Relaxed structures from a DFT study of interstitial Rh in Al2O3 (R-3c)

They can include metastable forms and reference structures, such as a clean host or a free molecule. Learned potentials proposed many of the starting structures, and made any amorphous part.

A periodic cell (Al76O114Rh, net moment 1 μB), relaxed in HSE06:
191
Lattice="4.7596 10.9917 -4.3321 7.1393 -9.6178 -4.3321 -11.8989 -1.374 -4.3321" pbc="T T T"
Al -0.001 0.033 -11.087
Al 0.019 -2.7 -10.804
Al -2.387 1.377 -10.585
Al 2.388 1.384 -10.596
O 1.825 -2.626 -10.181
O -0.935 -4.206 -9.764
O 4.087 -1.252 -9.761
O -0.753 -1.229 -9.77
O 1.452 0.031 -9.763
O 4.041 1.263 -9.756
O 1.652 2.867 -9.751
O -0.921 4.128 -9.754
O -3.097 5.377 -9.769
O -3.123 -5.392 -9.743
O -3.104 -2.862 -9.743
O -3.313 0.006 -9.741
O 6.235 0.001 -9.739
O -0.731 1.286 -9.748
O -3.107 2.862 -9.749
Al 2.436 -1.344 -8.975
Al 0.04 -5.583 -8.877
Al -4.772 -5.496 -8.907
Al -2.414 -1.364 -8.881
Al 7.142 -1.38 -8.901
Al 4.765 2.735 -8.897
Al -4.756 2.757 -8.907
Al 0.004 2.773 -8.908
Al -2.373 6.871 -8.931
Rh 0.429 -2.906 -8.51
Al -4.763 -8.237 -8.427
Al 2.474 -4.206 -8.372
Al -2.394 -4.137 -8.405
Al -4.789 0.025 -8.423
Al 4.791 0.006 -8.423
Al 9.51 0.006 -8.427
Al -0.004 0.064 -8.424
Al -2.374 4.128 -8.432
Al 2.383 4.115 -8.419
Al -4.751 8.24 -8.435
O -3.771 6.852 -7.676
O -6.471 8.192 -7.705
O -3.839 -9.605 -7.591
O -6.41 -8.356 -7.581
O -1.664 -8.367 -7.582
O 0.72 -6.893 -7.561
O -4.034 -6.757 -7.582
O 3.36 -5.559 -7.571
O -6.227 -5.501 -7.595
O -1.448 -5.504 -7.563
O -4.056 -4.242 -7.583
O 5.497 -4.239 -7.581
O -6.423 -2.638 -7.591
O 3.13 -2.633 -7.599
O 7.872 -2.638 -7.576
O 5.698 -1.376 -7.58
O 10.43 -1.383 -7.608
O -3.911 -1.329 -7.564
O -6.431 -0.104 -7.585
O -1.667 -0.101 -7.579
O 3.157 -0.095 -7.595
O 7.873 -0.112 -7.573
O -4.033 1.503 -7.584
O 0.735 1.527 -7.583
O 5.499 1.489 -7.577
O 10.24 1.492 -7.582
O 3.306 2.744 -7.578
O 8.063 2.747 -7.569
O -6.218 2.757 -7.58
O -1.454 2.759 -7.585
O -4.024 4.019 -7.596
O 0.734 4.022 -7.584
O 5.485 4 -7.57
O -6.412 5.615 -7.646
O -1.633 5.599 -7.584
O 3.098 5.6 -7.573
O 0.917 6.869 -7.573
O -1.636 8.131 -7.585
O -4.033 9.719 -7.582
O 0.908 -4.586 -7.474
O -1.879 -2.612 -7.475
O 0.975 -1.156 -7.485
Al -4.736 5.521 -6.785
Al -7.139 -6.872 -6.745
Al -2.387 -6.874 -6.738
Al 2.372 -6.901 -6.725
Al -4.783 -2.75 -6.742
Al 9.514 -2.758 -6.729
Al 4.77 -2.746 -6.744
Al -7.141 1.379 -6.737
Al -2.38 1.394 -6.742
Al 2.39 1.366 -6.745
Al 7.143 1.372 -6.732
Al 0.003 5.492 -6.736
Al 4.751 5.477 -6.734
Al -2.373 9.606 -6.74
Al -0.215 -2.696 -6.457
Al 2.383 -9.627 -6.251
Al -4.763 -5.494 -6.266
Al 4.765 -5.513 -6.255
Al -7.143 -1.367 -6.267
Al 2.371 -1.37 -6.267
Al 7.141 -1.372 -6.255
Al -9.519 2.748 -6.255
Al 0.013 2.75 -6.262
Al 4.76 2.744 -6.255
Al -4.755 2.756 -6.266
Al -2.363 6.863 -6.278
Al 7.151 6.857 -6.265
Al 0.003 -5.549 -6.22
Al -2.488 -1.334 -6.238
Al 2.365 6.867 -6.248
O 4.032 -9.73 -5.408
O 1.66 -8.154 -5.397
O 6.414 -8.13 -5.409
O -0.929 -6.887 -5.397
O 3.844 -6.883 -5.407
O 1.654 -5.654 -5.364
O -3.115 -5.607 -5.416
O 6.409 -5.61 -5.415
O -5.495 -4.013 -5.426
O -0.757 -4.039 -5.358
O 4.015 -4.017 -5.43
O -8.059 -2.743 -5.44
O -3.341 -2.741 -5.377
O 1.402 -2.736 -5.388
O 6.209 -2.748 -5.419
O -10.24 -1.479 -5.432
O -5.503 -1.483 -5.413
O 4.02 -1.492 -5.421
O -7.875 0.102 -5.412
O -3.134 0.141 -5.405
O 1.659 0.125 -5.392
O 6.403 0.114 -5.419
O -10.443 1.376 -5.418
O -5.683 1.371 -5.427
O -0.923 1.378 -5.422
O 3.84 1.376 -5.417
O -7.871 2.61 -5.413
O -3.101 2.642 -5.42
O 1.656 2.641 -5.414
O 6.406 2.642 -5.409
O -0.712 4.23 -5.417
O 4.03 4.232 -5.412
O -5.466 4.255 -5.436
O -3.286 5.492 -5.408
O 1.459 5.495 -5.408
O 6.216 5.492 -5.42
O -0.721 6.752 -5.414
O 4.023 6.752 -5.436
O 1.646 8.356 -5.409
O 6.417 8.355 -5.447
O 3.821 9.62 -5.447
O -0.822 -1.45 -5.334
Al 4.757 8.249 -4.668
Al 4.762 -8.244 -4.567
Al 2.368 -4.13 -4.579
Al -9.531 -0.004 -4.577
Al -4.776 0.005 -4.565
Al -0.001 0.027 -4.558
Al 4.752 -0.004 -4.58
Al -2.342 4.106 -4.578
Al 2.379 4.119 -4.568
Al -2.418 -4.131 -4.547
Al 2.382 -6.88 -4.078
Al 4.748 -2.752 -4.101
Al -4.766 -2.741 -4.088
Al -7.153 1.318 -4.091
Al -2.385 1.378 -4.086
Al 2.384 1.378 -4.095
Al 0.008 5.498 -4.088
Al 4.755 5.491 -4.098
Al 0.001 -2.751 -3.969
O 3.098 -2.864 -3.266
O -6.213 -0.03 -3.253
O 3.302 0.003 -3.258
O -1.626 2.849 -3.254
O 3.106 5.382 -3.252
O 3.109 -5.387 -3.247
O 0.92 -4.137 -3.231
O -1.664 -2.864 -3.223
O -4.029 -1.26 -3.245
O 0.726 -1.252 -3.233
O -1.46 0.017 -3.239
O -4.029 1.251 -3.241
O 0.731 1.267 -3.247
O 3.108 2.861 -3.248
O 0.926 4.124 -3.247
Al -2.388 -1.361 -2.405
Al 2.394 -1.367 -2.413
Al 0.009 2.75 -2.406
Al 0.001 0.014 -1.921

A periodic cell (Al76O114Rh, charge +2, net moment 1 μB), relaxed in HSE06:
191
Lattice="4.7596 10.9917 -4.3321 7.1393 -9.6178 -4.3321 -11.8989 -1.374 -4.3321" pbc="T T T"
Al 0.021 -0.016 -11.052
Al 0.001 -2.757 -10.582
Al 2.382 1.38 -10.59
Al -2.38 1.371 -10.418
O 4.02 -1.262 -9.754
O 1.461 0.002 -9.75
O 4.033 1.266 -9.753
O 1.655 2.864 -9.756
O -0.924 4.129 -9.755
O -3.111 5.386 -9.754
O -3.106 -5.39 -9.744
O -0.923 -4.125 -9.74
O -3.106 -2.869 -9.74
O 1.65 -2.859 -9.747
O -0.718 -1.269 -9.741
O -3.312 -0.013 -9.713
O 6.188 -0.027 -9.738
O -0.714 1.261 -9.72
O -3.115 2.871 -9.722
O 8.679 1.174 -9.62
Al -4.754 -5.49 -8.903
Al -0.001 -5.49 -8.905
Al -2.371 -1.399 -8.903
Al 2.381 -1.376 -8.909
Al 7.124 -1.388 -8.89
Al 4.747 2.747 -8.9
Al -4.783 2.751 -8.909
Al 0.017 2.767 -8.914
Al -2.38 6.874 -8.912
Al -4.736 -8.22 -8.408
Al -2.38 -4.126 -8.417
Al 2.375 -4.11 -8.43
Al 9.508 -0.059 -8.381
Al -4.777 -0.019 -8.415
Al 0.024 -0.003 -8.419
Al 4.75 0 -8.422
Al -2.389 4.147 -8.425
Al 2.386 4.125 -8.425
Al -4.759 8.238 -8.424
O -3.851 -9.62 -7.589
O -1.658 -8.356 -7.586
O -4.027 -6.752 -7.584
O 0.707 -6.751 -7.582
O -6.215 -5.504 -7.594
O -1.46 -5.493 -7.576
O 3.324 -5.494 -7.586
O -4.031 -4.235 -7.579
O 0.732 -4.236 -7.575
O 5.492 -4.197 -7.591
O -6.412 -2.636 -7.581
O -1.649 -2.638 -7.574
O 3.107 -2.633 -7.584
O 7.869 -2.637 -7.577
O -3.836 -1.381 -7.574
O 0.926 -1.373 -7.576
O 5.681 -1.365 -7.579
O 10.446 -1.392 -7.571
O -6.414 -0.115 -7.572
O -1.645 -0.123 -7.607
O 3.107 -0.112 -7.585
O 7.861 -0.126 -7.55
O -4.045 1.487 -7.609
O 0.74 1.493 -7.585
O 5.488 1.488 -7.587
O -6.22 2.746 -7.578
O 3.302 2.748 -7.582
O -1.448 2.761 -7.615
O -4.041 4.017 -7.588
O 0.733 4.016 -7.591
O 5.473 4.011 -7.577
O -6.409 5.607 -7.581
O -1.654 5.617 -7.588
O 3.108 5.603 -7.579
O -3.837 6.873 -7.589
O 0.923 6.874 -7.581
O -6.415 8.13 -7.588
O -1.654 8.138 -7.585
O -4.041 9.732 -7.585
O -6.39 -8.367 -7.534
O 10.233 1.442 -7.504
O 8.034 2.771 -7.512
Al -2.38 1.377 -6.911
Al -0.004 5.503 -6.75
Al -7.138 -6.853 -6.729
Al -2.379 -6.868 -6.737
Al 2.307 -6.797 -6.742
Al -4.763 -2.754 -6.74
Al 9.519 -2.759 -6.729
Al 0.006 -2.747 -6.741
Al 4.756 -2.71 -6.743
Al -7.141 1.368 -6.739
Al 2.388 1.373 -6.745
Al 7.112 1.356 -6.713
Al -4.761 5.505 -6.746
Al 4.755 5.498 -6.732
Al -2.408 9.604 -6.742
Al -4.757 -5.49 -6.256
Al -0.03 -5.48 -6.253
Al 4.785 -5.392 -6.281
Al -7.141 -1.376 -6.259
Al -2.381 -1.39 -6.267
Al 2.384 -1.376 -6.264
Al 4.752 2.749 -6.252
Al -9.491 2.762 -6.255
Al -4.78 2.764 -6.277
Al 0.027 2.766 -6.283
Al 2.383 6.832 -6.253
Al -2.38 6.881 -6.267
Al 7.133 6.869 -6.256
Al 2.292 -9.662 -6.224
Al 7.143 -1.381 -6.246
O -3.129 0.124 -5.463
O -0.895 1.351 -5.484
O -3.094 2.68 -5.492
O 6.44 -8.194 -5.386
O 1.668 -8.116 -5.411
O -0.921 -6.868 -5.414
O 3.866 -6.808 -5.401
O -3.107 -5.608 -5.416
O 1.646 -5.602 -5.414
O 6.415 -5.63 -5.431
O -5.488 -4.009 -5.418
O -0.734 -4.001 -5.411
O 4.026 -3.988 -5.418
O -8.059 -2.751 -5.421
O 6.216 -2.752 -5.415
O -3.304 -2.74 -5.403
O 1.453 -2.743 -5.413
O -10.226 -1.492 -5.414
O -5.492 -1.492 -5.412
O -0.735 -1.475 -5.408
O 4.031 -1.481 -5.418
O -7.861 0.112 -5.411
O 1.666 0.111 -5.42
O 6.406 0.106 -5.406
O -10.441 1.372 -5.424
O -5.668 1.377 -5.407
O 3.837 1.374 -5.414
O -7.859 2.634 -5.412
O 1.651 2.634 -5.409
O 6.399 2.629 -5.411
O -5.484 4.236 -5.408
O -0.722 4.248 -5.446
O 4.032 4.234 -5.411
O -3.307 5.514 -5.426
O 1.459 5.487 -5.417
O 6.213 5.495 -5.42
O -0.73 6.759 -5.419
O 4.032 6.755 -5.413
O 1.647 8.32 -5.405
O 6.407 8.358 -5.422
O 3.815 9.616 -5.411
Al -2.387 -4.125 -4.572
Al 2.38 -4.108 -4.569
Al -9.51 -0.002 -4.57
Al -4.783 -0.023 -4.589
Al 0.044 -0.012 -4.603
Al 4.753 -0.003 -4.572
Al 2.389 4.122 -4.574
Al -2.369 4.181 -4.615
Al 4.764 8.233 -4.566
Al -2.362 1.42 -4.441
Al 4.741 -8.289 -4.223
Al 2.335 -6.857 -4.062
Al -4.765 -2.754 -4.093
Al 0 -2.762 -4.095
Al 4.767 -2.745 -4.092
Al -7.149 1.376 -4.095
Al 2.392 1.375 -4.097
Al 0.015 5.51 -4.106
Al 4.758 5.498 -4.087
O -1.54 2.948 -3.376
O 3.114 -5.394 -3.256
O 0.926 -4.127 -3.251
O 3.114 -2.869 -3.253
O 0.734 -1.268 -3.251
O -1.486 -0.062 -3.264
O 3.301 -0.001 -3.25
O 0.711 1.247 -3.253
O -4.061 1.324 -3.278
O 0.951 4.149 -3.259
O -1.646 -2.882 -3.246
O -4.035 -1.239 -3.234
O -6.217 0.002 -3.24
O 3.106 2.857 -3.243
O 3.119 5.384 -3.243
Al -2.405 -1.478 -2.384
Al 2.41 -1.39 -2.411
Al 0.087 2.793 -2.44
Rh -2.38 1.374 -2.166
Al 0.072 -0.073 -1.922

A periodic cell (Al76O114Rh, charge +3), relaxed in HSE06:
191
Lattice="4.7596 10.9917 -4.3321 7.1393 -9.6178 -4.3321 -11.8989 -1.374 -4.3321" pbc="T T T"
Al 0.012 -0.008 -11.067
Al 0.006 -2.752 -10.588
Al 2.362 1.377 -10.596
Al -2.308 1.396 -10.546
O 1.654 -2.858 -9.755
O -3.115 -2.834 -9.764
O -0.724 -1.262 -9.754
O 4.061 -1.25 -9.75
O 4.043 1.24 -9.756
O -3.128 2.841 -9.764
O -3.117 -5.374 -9.744
O -0.928 -4.118 -9.744
O 1.464 -0.006 -9.75
O 6.346 0.078 -9.734
O -0.696 1.263 -9.742
O 1.662 2.859 -9.736
O -0.927 4.11 -9.744
O -3.11 5.378 -9.744
O -3.214 0.063 -9.592
Al -4.764 -5.51 -8.891
Al 0.002 -5.488 -8.911
Al 7.167 -1.457 -8.92
Al -2.338 -1.407 -8.862
Al 2.356 -1.387 -8.91
Al -4.753 2.801 -8.862
Al 0.014 2.751 -8.891
Al 4.673 2.765 -8.92
Al -2.389 6.868 -8.911
Al 7.139 1.374 -8.673
Al -4.742 -8.235 -8.419
Al -2.381 -4.141 -8.415
Al 2.383 -4.113 -8.435
Al 4.675 -0.072 -8.424
Al 0.013 0 -8.413
Al 9.623 -0.036 -8.424
Al -2.363 4.131 -8.415
Al 2.363 4.133 -8.419
Al -4.77 8.242 -8.435
Al -4.76 0 -8.212
O 7.909 -0.051 -7.666
O 5.52 1.419 -7.666
O 7.987 2.753 -7.666
O -3.848 -9.618 -7.58
O -6.429 -8.363 -7.579
O -1.656 -8.362 -7.573
O -4.034 -6.761 -7.573
O 0.739 -6.784 -7.566
O -6.218 -5.502 -7.574
O -1.452 -5.507 -7.582
O 3.313 -5.473 -7.589
O -4.035 -4.241 -7.585
O 0.736 -4.246 -7.582
O 5.493 -4.225 -7.58
O -6.433 -2.651 -7.568
O -1.648 -2.652 -7.581
O 3.114 -2.626 -7.595
O 7.87 -2.617 -7.579
O 0.923 -1.383 -7.583
O 5.711 -1.353 -7.58
O 10.454 -1.39 -7.579
O -1.628 -0.124 -7.568
O 3.088 -0.115 -7.579
O 0.734 1.488 -7.574
O 10.214 1.501 -7.58
O -1.45 2.749 -7.585
O 3.317 2.736 -7.579
O -6.219 2.774 -7.568
O -4.02 4.021 -7.581
O 0.732 4.01 -7.573
O 5.491 3.974 -7.58
O -6.404 5.613 -7.583
O -1.645 5.618 -7.582
O 3.113 5.599 -7.58
O -3.831 6.883 -7.582
O 0.929 6.869 -7.573
O -6.423 8.132 -7.595
O -1.634 8.154 -7.566
O -4.057 9.729 -7.589
O -3.821 -1.389 -7.533
O -6.433 -0.118 -7.533
O -4.026 1.508 -7.533
Al 2.405 -6.821 -6.788
Al -2.435 9.615 -6.788
Al -7.139 -6.856 -6.726
Al -2.385 -6.873 -6.74
Al -4.771 -2.777 -6.741
Al 0.006 -2.759 -6.744
Al 4.745 -2.755 -6.735
Al 9.531 -2.755 -6.726
Al -7.159 1.398 -6.742
Al -2.35 1.379 -6.742
Al 2.367 1.367 -6.726
Al -4.754 5.507 -6.744
Al 0.004 5.493 -6.74
Al 4.76 5.511 -6.735
Rh 7.139 1.374 -6.42
Al -0.01 -5.494 -6.272
Al 4.77 -5.482 -6.263
Al 2.372 -1.377 -6.256
Al -2.377 6.86 -6.272
Al 2.386 6.853 -6.263
Al 7.139 6.877 -6.256
Al -4.761 -5.505 -6.249
Al -7.168 -1.378 -6.242
Al -2.363 -1.396 -6.242
Al 7.122 -1.448 -6.214
Al -9.527 2.753 -6.249
Al -4.75 2.774 -6.242
Al 0.008 2.752 -6.249
Al 4.704 2.799 -6.214
O 3.898 -9.656 -5.402
O 1.653 -8.283 -5.402
O 6.415 -8.134 -5.42
O -0.924 -6.865 -5.42
O 3.811 -6.869 -5.424
O -3.109 -5.615 -5.413
O 1.646 -5.64 -5.418
O 6.403 -5.617 -5.403
O -5.492 -4.018 -5.41
O -0.724 -4.017 -5.422
O 4.021 -4.014 -5.418
O -3.301 -2.766 -5.414
O 1.456 -2.752 -5.423
O 6.201 -2.777 -5.41
O -8.072 -2.748 -5.408
O -10.257 -1.487 -5.422
O -5.495 -1.504 -5.444
O -0.725 -1.494 -5.408
O 4.028 -1.491 -5.422
O -7.885 0.119 -5.414
O -3.09 0.116 -5.444
O 1.657 0.114 -5.412
O -10.448 1.378 -5.413
O -5.695 1.388 -5.444
O -0.915 1.375 -5.41
O 3.862 1.366 -5.432
O -7.873 2.643 -5.41
O -3.094 2.647 -5.414
O 1.663 2.638 -5.412
O -5.484 4.242 -5.408
O -0.723 4.237 -5.413
O 4.013 4.262 -5.41
O -3.3 5.504 -5.422
O 1.452 5.507 -5.403
O 6.213 5.501 -5.422
O -0.733 6.755 -5.419
O 4.032 6.768 -5.418
O 1.663 8.377 -5.424
O 6.407 8.358 -5.423
O 3.811 9.638 -5.418
O 6.42 0.004 -5.26
O 6.312 2.681 -5.26
Al -4.76 0 -4.768
Al 4.817 -8.178 -4.588
Al -2.373 -4.132 -4.582
Al 2.38 -4.095 -4.577
Al -9.533 -0.002 -4.582
Al 0.005 -0.006 -4.579
Al -2.375 4.134 -4.582
Al 2.369 4.132 -4.559
Al 4.782 8.23 -4.577
Al 4.71 -0.02 -4.53
Al 2.358 -6.761 -4.092
Al -4.755 -2.777 -4.113
Al 0.006 -2.756 -4.103
Al 4.753 -2.76 -4.081
Al -7.167 1.384 -4.113
Al -2.357 1.393 -4.113
Al 2.363 1.384 -4.083
Al -0.002 5.476 -4.087
Al 4.752 5.507 -4.081
O 0.928 -4.133 -3.263
O -1.638 -2.881 -3.257
O 3.1 -2.856 -3.251
O -3.992 -1.268 -3.327
O -6.242 -0.032 -3.327
O -4.047 1.299 -3.327
O 0.716 1.262 -3.25
O 3.103 2.866 -3.253
O 3.115 -5.365 -3.247
O 0.714 -1.263 -3.25
O -1.486 0.004 -3.234
O 3.286 0.004 -3.249
O -1.655 2.866 -3.241
O 0.92 4.125 -3.241
O 3.103 5.388 -3.242
Al -2.351 -1.42 -2.455
Al 2.367 -1.374 -2.412
Al -0.001 2.753 -2.408
Al -4.76 0 -2.311
Al 0.006 0.007 -1.94

A periodic cell (Al76O114Rh, charge -2, net moment 1 μB), relaxed in HSE06:
191
Lattice="4.7596 10.9917 -4.3321 7.1393 -9.6178 -4.3321 -11.8989 -1.374 -4.3321" pbc="T T T"
O 0.811 1.292 -11.709
Al -0.036 -0.062 -11.006
Al 0.018 -2.765 -10.587
Al -2.389 1.376 -10.574
Al 2.356 1.381 -10.647
O -3.121 -5.242 -9.77
O -3.105 -2.798 -9.761
O 4.029 -1.279 -9.753
O -0.902 -4.104 -9.74
O 1.668 -2.861 -9.746
O -0.725 -1.281 -9.737
O -3.308 0.004 -9.745
O 1.463 -0.02 -9.702
O 6.219 -0.011 -9.75
O -0.776 1.249 -9.671
O 4.026 1.203 -9.698
O -3.116 2.866 -9.744
O 1.647 2.882 -9.702
O -0.952 4.135 -9.699
O -3.119 5.39 -9.737
Al -4.758 -5.546 -8.902
Al 0.03 -5.477 -8.896
Al -2.372 -1.361 -8.9
Al 2.387 -1.371 -8.893
Al 7.133 -1.371 -8.9
Al -4.748 2.75 -8.904
Al -0.003 2.746 -8.885
Al 4.738 2.736 -8.918
Al -2.397 6.877 -8.898
Rh -2.69 -7.643 -8.807
Al -2.392 -4.112 -8.425
Al 2.404 -4.12 -8.423
Al -4.752 0 -8.441
Al 0.023 0.01 -8.394
Al 4.75 -0.001 -8.419
Al 9.512 0.002 -8.425
Al -2.372 4.126 -8.415
Al 2.381 4.12 -8.374
Al -4.778 8.218 -8.417
Al -4.768 -8.344 -8.26
O -6.45 -8.37 -7.553
O 0.761 -6.734 -7.582
O -6.286 -5.451 -7.56
O 3.317 -5.499 -7.579
O -4.039 -4.198 -7.571
O 0.758 -4.223 -7.579
O 5.495 -4.226 -7.596
O -6.415 -2.624 -7.585
O -1.656 -2.634 -7.585
O 3.12 -2.642 -7.579
O 7.863 -2.617 -7.594
O -3.834 -1.366 -7.584
O 0.918 -1.396 -7.583
O 5.677 -1.375 -7.58
O 10.443 -1.363 -7.584
O -6.382 -0.117 -7.606
O -1.648 -0.126 -7.578
O 3.115 -0.135 -7.566
O 7.861 -0.111 -7.588
O -4.011 1.486 -7.593
O 0.737 1.493 -7.551
O 5.5 1.486 -7.594
O 10.224 1.47 -7.56
O 3.299 2.742 -7.557
O 8.052 2.742 -7.584
O -6.151 2.777 -7.601
O -1.458 2.758 -7.566
O -4.004 4.022 -7.572
O 0.729 4.015 -7.551
O 5.505 4.003 -7.584
O -6.398 5.601 -7.576
O -1.651 5.62 -7.574
O 3.1 5.625 -7.561
O -3.838 6.866 -7.579
O 0.911 6.88 -7.579
O -6.417 8.101 -7.567
O -1.664 8.138 -7.583
O -4.041 9.729 -7.637
O -1.423 -5.433 -7.537
O -4.224 -6.658 -7.425
O -1.357 -8.327 -7.204
Al -7.053 1.391 -6.753
Al 4.77 5.492 -6.759
Al -7.143 -6.853 -6.731
Al 2.39 -6.877 -6.743
Al -0.003 -2.757 -6.749
Al 4.768 -2.755 -6.734
Al -4.75 -2.738 -6.748
Al 9.512 -2.702 -6.729
Al -2.376 1.369 -6.742
Al 7.135 1.371 -6.746
Al -4.747 5.494 -6.73
Al -0.002 5.503 -6.736
Al -2.404 9.629 -6.741
Al -2.357 -6.824 -6.625
Al 2.395 1.343 -6.647
Al 2.368 -9.625 -6.261
Al 4.762 -5.507 -6.266
Al -7.095 -1.406 -6.29
Al -2.39 -1.379 -6.265
Al 2.382 -1.386 -6.258
Al 4.768 2.742 -6.271
Al -4.729 2.763 -6.252
Al -2.374 6.873 -6.254
Al 2.391 6.877 -6.262
Al 7.142 6.858 -6.262
Al -4.794 -5.457 -6.217
Al 0.018 -5.489 -6.247
Al 7.134 -1.373 -6.248
Al 0 2.737 -6.243
O 1.641 0.066 -5.457
O -0.959 1.35 -5.466
O 3.866 1.374 -5.456
O -7.712 2.687 -5.482
O 4.059 4.282 -5.486
O 4.012 -9.739 -5.404
O 6.416 -8.164 -5.408
O 1.637 -8.136 -5.427
O 3.832 -6.884 -5.415
O -3.121 -5.581 -5.372
O 1.667 -5.609 -5.415
O 6.361 -5.594 -5.435
O -5.506 -3.991 -5.398
O -0.723 -4.006 -5.406
O 4.022 -4.009 -5.43
O -8.068 -2.755 -5.431
O 1.458 -2.765 -5.424
O -3.299 -2.749 -5.413
O 6.212 -2.748 -5.412
O -5.463 -1.499 -5.426
O -0.744 -1.514 -5.439
O 4.029 -1.487 -5.405
O -7.725 0.07 -5.45
O -3.114 0.102 -5.425
O 6.406 0.113 -5.424
O -5.62 1.376 -5.423
O -3.097 2.639 -5.41
O 1.642 2.624 -5.372
O 6.419 2.641 -5.421
O -0.723 4.237 -5.417
O -5.45 4.253 -5.41
O -3.282 5.497 -5.411
O 1.464 5.511 -5.439
O 6.233 5.497 -5.421
O -0.724 6.761 -5.417
O 4.046 6.776 -5.426
O 1.644 8.348 -5.416
O 6.411 8.31 -5.409
O 3.815 9.604 -5.419
O -0.907 -6.787 -5.307
Al -9.467 -0.156 -4.917
Al -0.003 -0.043 -4.67
Al 2.419 4.139 -4.679
Al 4.757 -8.256 -4.573
Al -2.381 -4.115 -4.563
Al 2.388 -4.126 -4.579
Al -4.748 -0.003 -4.575
Al 4.723 0.039 -4.594
Al -2.36 4.114 -4.564
Al 4.755 8.247 -4.575
Al 2.378 -6.879 -4.096
Al -0.005 -2.774 -4.102
Al -4.771 -2.747 -4.092
Al 4.757 -2.736 -4.101
Al -7.136 1.367 -4.064
Al -2.36 1.362 -4.084
Al 0.009 5.501 -4.094
Al 4.788 5.508 -4.111
Al 2.273 1.507 -3.783
O 3.351 3.017 -3.458
O 0.489 1.133 -3.429
O 3.108 -5.388 -3.25
O 0.926 -4.139 -3.261
O -1.66 -2.871 -3.252
O 3.097 -2.863 -3.26
O 0.707 -1.323 -3.27
O -1.544 -0.068 -3.262
O -6.186 -0.019 -3.255
O 0.953 4.145 -3.307
O 3.124 5.467 -3.297
O -4.044 -1.279 -3.247
O 3.276 0.023 -3.234
O -4.021 1.256 -3.246
O -1.636 2.855 -3.248
Al -2.414 -1.4 -2.405
Al 2.353 -1.406 -2.427
Al 0.062 2.737 -2.34
Al 2.457 4.17 -2.142
Al -0.069 -0.028 -2.007
O 1.8 2.137 -2.043
O 1.583 -0.253 -1.116
